Relaxed structures: amorphous Fe66B18Hf16

A learned potential made each cell by melting and quenching, and DFT then relaxed it at 0 K.

A cell of the glass, with its volume free (18 B, 66 Fe and 16 Hf atoms), relaxed in r2SCAN:
100
Lattice="10.6788 0 0 0 10.6788 0 0 0 10.6788" pbc="T T T"
Fe 4.087 4.217 0.002
Fe 4.979 2.092 0.144
Fe 1.183 7.52 0.064
Fe 8.934 2.675 0.221
Hf 0.832 4.568 0.199
Fe 6.136 8.33 0.316
Fe 3.527 8.43 0.278
Fe 0.555 1.539 0.396
B 10.009 6.523 0.624
B 7.187 1.205 0.763
Hf 3.011 0.139 1.181
Hf 6.617 5.841 1.207
Hf 10.518 9.372 1.166
Fe 6.866 3.264 1.297
Fe 2.889 5.878 1.356
Fe 2.667 2.722 1.467
Fe 7.596 9.82 1.457
B 10.218 2.851 1.858
Fe 9.249 4.703 1.88
B 2.159 7.882 1.896
Fe 8.88 1.088 2.036
Fe 8.57 7.295 2.076
Fe 0.44 6.781 2.329
Fe 4.683 7.234 2.277
B 6.707 8.118 2.354
Fe 5.231 9.552 2.483
Fe 4.331 4.108 2.607
B 3.337 8.755 2.782
Hf 5.798 1.426 2.886
Hf 0.652 1.037 3.027
Hf 1.215 4.268 3.096
Fe 6.994 4.67 3.422
Fe 1.43 9.063 3.501
Fe 2.73 6.657 3.746
Fe 9.645 8.622 3.658
Fe 3.525 10.435 3.927
Hf 8.777 2.778 4.049
Fe 7.349 9.588 3.951
Fe 7.015 7.15 4.148
Hf 9.439 5.77 4.243
Fe 4.986 5.867 4.25
Hf 2.998 2.226 4.456
B 3.255 4.626 4.643
B 5.505 10.312 4.645
Fe 4.546 8.304 4.827
Fe 0.727 7.115 4.89
Fe 9.567 0.025 4.996
B 5.031 1.207 5.226
Fe 1.595 0.039 5.29
Fe 7.148 0.943 5.344
B 0.225 9.039 5.318
Fe 0.396 2.025 5.634
Hf 5.427 3.578 5.583
Fe 1.222 4.441 5.579
Fe 7.545 5.094 5.718
Fe 2.336 8.663 5.942
B 8.982 1.668 6.187
Hf 8.757 8.059 6.286
Fe 6.364 9.187 6.342
Fe 4.007 10.427 6.301
Hf 3.05 6.303 6.424
Fe 5.894 6.662 6.411
Fe 9.69 3.677 6.477
B 4.161 1.771 6.695
Fe 10.506 5.977 6.784
B 0.435 7.973 6.798
Fe 2.994 3.529 6.891
Fe 0.365 10.048 7.121
Fe 7.513 2.762 7.219
Fe 8.274 10.643 7.237
Fe 2.143 1.279 7.285
B 0.973 3.11 7.364
B 6.403 4.674 7.545
B 2.449 9.936 7.647
Fe 5.782 0.672 7.748
Fe 8.417 5.113 7.869
Fe 1.535 4.957 8.12
Fe 4.668 5.443 8.205
Fe 4.956 2.934 8.334
Hf 4.473 8.553 8.319
Hf 10.128 1.507 8.444
Fe 1.67 8.138 8.394
Fe 10.326 4.026 8.792
Hf 7.025 6.895 8.824
B 3.248 4.202 8.869
Fe 9.845 9.105 8.855
Fe 3.707 0.447 9.031
B 8.42 3.367 9.029
Fe 7.198 9.587 9.013
Fe 10.345 6.634 9.076
Fe 7.176 1.687 9.402
Fe 2.216 2.465 9.441
Fe 2.747 6.358 9.451
Fe 1.373 10.335 9.546
Fe 6.571 4.169 9.606
Fe 8.718 5.18 10.316
Fe 8.835 0.154 10.36
Fe 4.802 6.473 10.365
Fe 8.666 7.979 10.512
Fe 5.582 10.539 10.621

A cell of the glass, with its volume free (18 B, 66 Fe and 16 Hf atoms), relaxed in r2SCAN:
100
Lattice="10.6684 0 0 0 10.6684 0 0 0 10.6684" pbc="T T T"
Fe 10.533 4.833 0.025
B 7.046 9.86 0.099
Fe 2.407 3.954 0.223
B 8.573 3.939 0.275
Fe 1.567 8.62 0.535
Hf 8.111 1.51 0.615
Fe 9.959 10.083 0.624
Fe 5.673 8.246 0.671
Fe 0.161 2.492 0.798
Fe 8.032 8.275 0.889
Fe 1.285 0.341 1.156
Fe 4.562 4.486 1.157
B 0.825 6.653 1.194
Fe 5.405 1.972 1.313
B 6.067 6.273 1.385
Fe 3.572 10.147 1.411
Fe 6.935 4.137 1.675
Hf 3.522 7.081 1.844
Hf 8.986 6 1.869
Fe 5.918 10.328 1.893
Fe 1.105 4.8 2.085
Hf 2.671 2.346 2.188
Fe 10.423 8.427 2.225
Fe 9.364 3.405 2.447
Fe 8.121 10.123 2.372
B 8.48 8.202 2.893
Fe 6.411 7.964 2.995
Fe 1.761 9.419 3.127
Hf 10.175 0.815 3.182
Fe 7.214 1.694 3.193
Fe 5.134 3.369 3.296
Fe 5.566 5.757 3.305
Fe 4.466 0.965 3.422
Fe 3.136 4.891 3.536
Fe 1.259 6.924 3.613
Fe 4.059 9.259 3.74
Fe 10.326 5.113 4.102
Fe 1.017 3.178 4.196
Hf 7.537 4.36 4.235
Fe 8.916 6.963 4.304
Fe 6.169 10.173 4.366
Fe 1.98 0.739 4.606
Fe 4.045 7.033 4.658
Fe 8.373 9.458 4.653
Fe 3.35 2.831 4.935
Fe 10.64 9.111 4.932
Fe 9.502 2.916 5.002
Fe 5.802 2.083 5.137
Fe 4.032 0.206 5.724
Hf 6.702 7.382 5.693
B 4.676 8.859 5.786
Fe 10.58 0.783 5.948
Hf 4.978 4.69 5.873
Fe 0.046 6.624 5.933
B 10.646 4.39 6.017
B 9.163 7.92 6.018
Hf 2.225 8.632 6.013
Hf 7.998 1.204 6.214
Hf 2.215 5.399 6.164
Fe 8.734 5.315 6.364
B 3.026 1.874 6.598
Fe 1.201 2.74 6.578
Fe 6.26 9.949 6.723
Fe 7.103 3.644 6.989
B 0.35 9.887 7.138
B 10.566 8.247 7.199
Fe 8.814 9.547 7.176
Fe 4.315 7.309 7.346
Fe 9.662 3.068 7.448
Fe 2.051 0.434 7.504
Hf 5.153 1.7 7.705
B 1.028 7.034 7.711
Fe 8.6 7.115 7.868
Fe 4.049 9.7 7.885
Fe 3.131 3.507 7.964
Fe 0.215 5.131 7.973
Fe 6.515 5.778 8.015
B 4.187 5.426 8.131
B 5.231 4.07 8.214
Fe 1.635 8.853 8.662
Fe 7.186 0.264 8.832
Fe 7.815 2.499 8.848
Hf 6.37 8.357 8.837
Hf 10.34 0.826 8.913
Fe 8.709 4.86 8.924
Fe 1.005 3.231 9.129
Hf 2.325 6.17 9.541
Fe 8.701 9.329 9.483
B 4.12 4.426 9.639
Fe 2.696 0.152 9.83
B 9.603 3.063 9.766
B 6.063 1.775 9.945
Hf 10.206 7.325 9.887
Fe 6.254 3.827 10.03
Fe 3.722 8.51 9.969
Fe 3.958 2.349 10.066
Fe 5.005 6.287 10.099
Fe 5.179 10.619 10.216
Fe 7.434 6.204 10.374
B 1.864 1.896 10.491

A cell of the glass, with its volume free (18 B, 66 Fe and 16 Hf atoms), relaxed in r2SCAN:
100
Lattice="10.6773 0 0 0 10.6773 0 0 0 10.6773" pbc="T T T"
B 4.195 7.092 0.199
Fe 3.577 5.028 0.286
B 1.362 9.915 0.318
B 6.356 10.593 0.368
Fe 0.805 1.374 0.487
Hf 9.172 5.058 0.495
B 9.431 0.782 0.562
Fe 5.843 8.519 0.609
Fe 0.576 7.811 0.671
Fe 7.706 1.935 0.805
B 9.093 8.191 0.826
Fe 8.064 9.974 0.92
Fe 3.301 2.406 1.067
Fe 4.379 10.431 1.117
B 2.336 0.316 1.355
Hf 5.854 3.685 1.369
Fe 2.526 6.683 1.532
Fe 1.194 3.97 1.633
B 4.055 8.206 1.684
Fe 9.86 2.448 1.844
B 0.481 5.979 1.755
Fe 5.192 6.485 1.93
B 8.142 3.66 2.158
B 8.563 0.715 2.261
Hf 10.551 10.02 2.293
Fe 6.3 0.579 2.424
Fe 7.385 5.714 2.46
Fe 9.67 7.194 2.534
Fe 3.335 4.58 2.639
Fe 2.459 9.153 2.673
Fe 1.707 1.945 2.828
Hf 7.416 8.416 2.761
Fe 3.703 0.649 3.12
B 5.329 5.007 3.331
Fe 4.656 2.833 3.424
Fe 7.841 2.17 3.474
Hf 9.781 4.795 3.49
Fe 1.185 7.004 3.534
Fe 4.752 8.905 3.651
Fe 3.682 6.717 3.883
B 6.241 10.367 4.33
Fe 8.473 10.633 4.288
Fe 7.175 4.182 4.371
Fe 6.114 6.603 4.389
Hf 10.304 1.991 4.466
Fe 9.878 8.654 4.633
B 3.049 10.11 4.561
Fe 0.995 10.455 4.697
Fe 8.422 6.685 4.834
Fe 5.997 1.665 4.908
Hf 1.721 4.492 4.936
Hf 3.109 1.864 5.295
Fe 2.304 8.414 5.331
Fe 6.841 8.668 5.321
Hf 4.819 4.623 5.629
Fe 4.691 10.194 5.794
Fe 0.13 6.768 5.911
Fe 4.75 7.639 6.098
B 7.512 5.173 6.224
Fe 7.25 0.17 6.264
Fe 9.8 4.661 6.3
Fe 2.864 6.371 6.356
Fe 9.712 0.259 6.603
Fe 2.108 0.062 6.814
Hf 8.141 2.691 6.754
B 8.742 6.42 6.806
Fe 0.418 9.092 6.804
Fe 8.587 8.542 6.904
Hf 0.741 2.495 7.215
Fe 6.627 6.755 7.283
Fe 3.138 3.565 7.409
B 1.536 7.516 7.433
Hf 5.278 1.592 7.617
Fe 6.142 9.269 7.56
Fe 6.13 4.21 7.708
Fe 1.352 5.284 7.729
Fe 3.345 8.952 7.726
Fe 4.314 5.697 8.168
Fe 8.178 5.22 8.347
B 9.761 9.495 8.337
Fe 10.197 4.281 8.751
Hf 10.148 7.069 8.766
Fe 0.102 0.596 8.853
Hf 7.864 0.356 9.036
Fe 4.963 7.789 8.999
Fe 1.254 9.112 9.015
B 2.747 4.777 9.124
Fe 2.506 6.972 9.284
Hf 2.835 0.763 9.477
Fe 7.123 3.161 9.487
Fe 4.477 3.45 9.489
Fe 7.633 8.359 9.461
Fe 5.149 10.07 9.46
Fe 1.615 3.224 9.802
Fe 9.601 2.433 9.9
Hf 6.326 5.953 10.126
Fe 9.993 9.601 10.339
Fe 5.46 1.558 10.414
Fe 1.09 5.492 10.418
Fe 3.108 8.851 10.611

A cell of the glass, with its volume free (18 B, 66 Fe and 16 Hf atoms), relaxed in r2SCAN:
100
Lattice="10.6545 0 0 0 10.6545 0 0 0 10.6545" pbc="T T T"
Fe 5.242 1.36 0.038
Fe 7.271 9.987 0.023
B 2.085 6.033 0.347
Fe 0.645 9.612 0.287
Fe 2.704 8.24 0.564
Fe 7.278 6.563 0.779
Fe 2.993 0.142 0.926
Fe 1.844 3.434 0.884
Fe 10.638 4.949 1.029
Fe 0.511 7.299 1.08
Hf 4.549 6.443 1.156
Fe 9.994 2.517 1.285
Hf 6.292 3.95 1.328
B 9.231 6.673 1.339
Fe 6.134 8.475 1.295
B 10.354 0.444 1.501
Fe 7.973 1.23 1.633
Fe 4.009 2.277 1.737
B 3.795 4.262 1.803
Fe 5.75 0.099 1.953
Hf 8.788 9.13 1.96
Fe 8.676 4.794 2.259
Fe 2.06 5.363 2.33
Fe 1.471 1.414 2.364
Fe 3.965 9.044 2.384
Hf 1.181 9.454 2.977
Fe 5.98 2.2 3.127
Hf 7.058 6.66 3.286
Fe 2.714 7.245 3.284
Fe 9.829 0.781 3.503
Fe 8.258 2.783 3.469
Fe 2.86 3.277 3.461
Hf 10.461 6.704 3.54
Hf 0.256 3.451 3.612
Fe 4.524 5.125 3.643
Fe 5.894 9.194 3.685
B 4.709 7.426 3.781
Hf 3.82 0.664 3.909
B 6.58 4.161 3.878
Fe 8.799 8.915 4.494
Hf 7.261 0.492 4.738
Fe 1.981 5.197 4.833
Fe 1.217 0.715 4.91
Fe 4.82 3.028 5.001
Fe 3.417 8.895 5.012
Hf 8.631 4.844 5.107
B 1.83 7.309 5.131
Fe 3.794 6.678 5.597
Fe 0.358 8.643 5.596
Fe 9.559 2.283 5.677
Fe 6.055 5.156 5.671
B 5.043 10.139 5.669
Fe 6.978 2.899 5.831
B 3.918 4.716 5.887
B 0.54 6.414 5.944
Fe 9.855 10.627 5.929
Hf 6.072 7.923 5.958
Fe 9.101 7.265 6.066
Hf 2.405 2.728 6.156
Fe 2.987 0.147 6.529
Fe 5.265 1.355 6.721
B 6.303 10.191 6.82
Fe 8.12 9.282 6.915
B 1.093 10.168 6.851
Hf 10.617 4.286 7.216
Fe 2.131 8.214 7.167
Fe 2.396 5.586 7.287
Fe 7.531 6.169 7.42
Fe 4.479 3.525 7.613
Fe 5.022 5.75 7.602
B 4.115 7.491 7.611
Fe 0.559 1.345 7.747
Fe 4.462 9.506 7.695
Hf 8.306 1.182 7.801
Fe 7.901 3.905 7.791
Fe 10.557 6.937 7.834
Fe 10.349 9.41 8.231
B 8.655 7.797 8.266
Fe 3.685 1.269 8.708
Fe 6.127 0.112 8.8
Fe 6.212 2.666 8.94
Fe 2.161 3.154 8.862
Fe 2.08 10.013 8.892
B 3.395 8.303 9.048
B 8.304 9.434 8.963
Hf 6.262 7.829 9.146
Fe 3.492 6.243 9.365
Fe 6.152 5.056 9.513
Fe 1.085 5.159 9.458
Fe 1.33 7.588 9.456
Fe 10.416 3.027 9.563
Hf 8.977 5.629 9.675
Fe 9.423 0.397 10.23
B 7.329 1.282 10.17
Fe 9.398 8.196 10.229
Fe 8.236 3.044 10.343
Fe 4.02 3.968 10.256
Fe 4.58 9.58 10.335
Fe 1.142 1.261 10.375
B 3.112 2.027 10.556
